In5Sb3S3 (Pmm2)

In5Sb3S3 was built from In5As3S3 (Pmm2; itself a constructed crystal) by replacing As by Sb.

The geometry is from r2SCAN (VASP, 450 eV cutoff) under symmetry constraints. Single-point runs followed with the hybrid HSE06 (PySCF). Values from PBEsol (VASP) follow a separate relaxation.

Computing times, on virtual CPUs of a shared Intel Xeon server
Method | k-points | One run
r2SCAN (VASP) | 6×2×4 | not given
PBEsol (VASP) | 6×2×4 | not given
B1WC (VASP) | 3×1×2 | not given
HSE06 (PySCF) | 3×1×2 | 47 min on 1 CPU
One run is the wall time to compute the 11-atom cell from scratch, at fixed geometry with those k-points, plus any analysis of its bands, orbitals and charges, which differs between methods.

Spin-orbit coupling is left out of the properties listed below, though the crystal holds Sb. The formation energy's elemental references include the S8 molecule. Optical values are for the mean permittivity over polarisations, from direct transitions, broadened by 0.1 eV or more, and lack excitons, local fields and phonons. They have a k-mesh of their own (8×4×6), which can leave them a few per cent off. For HSE06 they come from the transitions of r2SCAN, all moved by the difference between the direct gaps, which can jump by a few tenths of an eV where that gap changes its k-point or its bands. The onset of absorption is not the band gap. In tests on known crystals, it was typically 23% too low in PBEsol and 8% too low in r2SCAN, but 9% too high with the hybrid HSE06.

The crystal is orthorhombic (Pmm2). Its primitive cell in POSCAR format:
In5Sb3S3
1.0
0 4.3949 0
0 0 13.1155
6.3496 0 0
S Sb In
3 3 5
Direct
0 0.5 0.8305
0.5 0.3409 0.2671
0.5 0.6591 0.2671
0.5 0 0.2575
0 0.1843 0.7615
0 0.8157 0.7615
0 0 0.9865
0 0.3498 0.0467
0 0.6502 0.0467
0.5 0.1837 0.4924
0.5 0.8163 0.4924

Property | r2SCAN | HSE06 | PBEsol
Band gap (eV) | 0.17 | 0.35 | 0.00
Formation energy (eV/atom) | −0.401 | n/a | −0.223
Volume per atom (Å³) | 33.27 | n/a | 32.68
Onset of strong absorption (10 per μm), in eV | 1.91 | 2.03 | n/a
Reflectance at 589 nm (%) | 31.8 | 30.9 | 36.7

The r2SCAN gap is so narrow that the bands may be crossed or inverted. The hybrid B1WC in the program VASP disagrees on the band gap, giving 0.61 eV. mBJ in the program VASP has no result, as it failed a test of convergence.

At 0 K, the machine-learned potential PET-OMAD-S finds it unstable, with imaginary vibration at the zone centre (down to 37i cm⁻¹).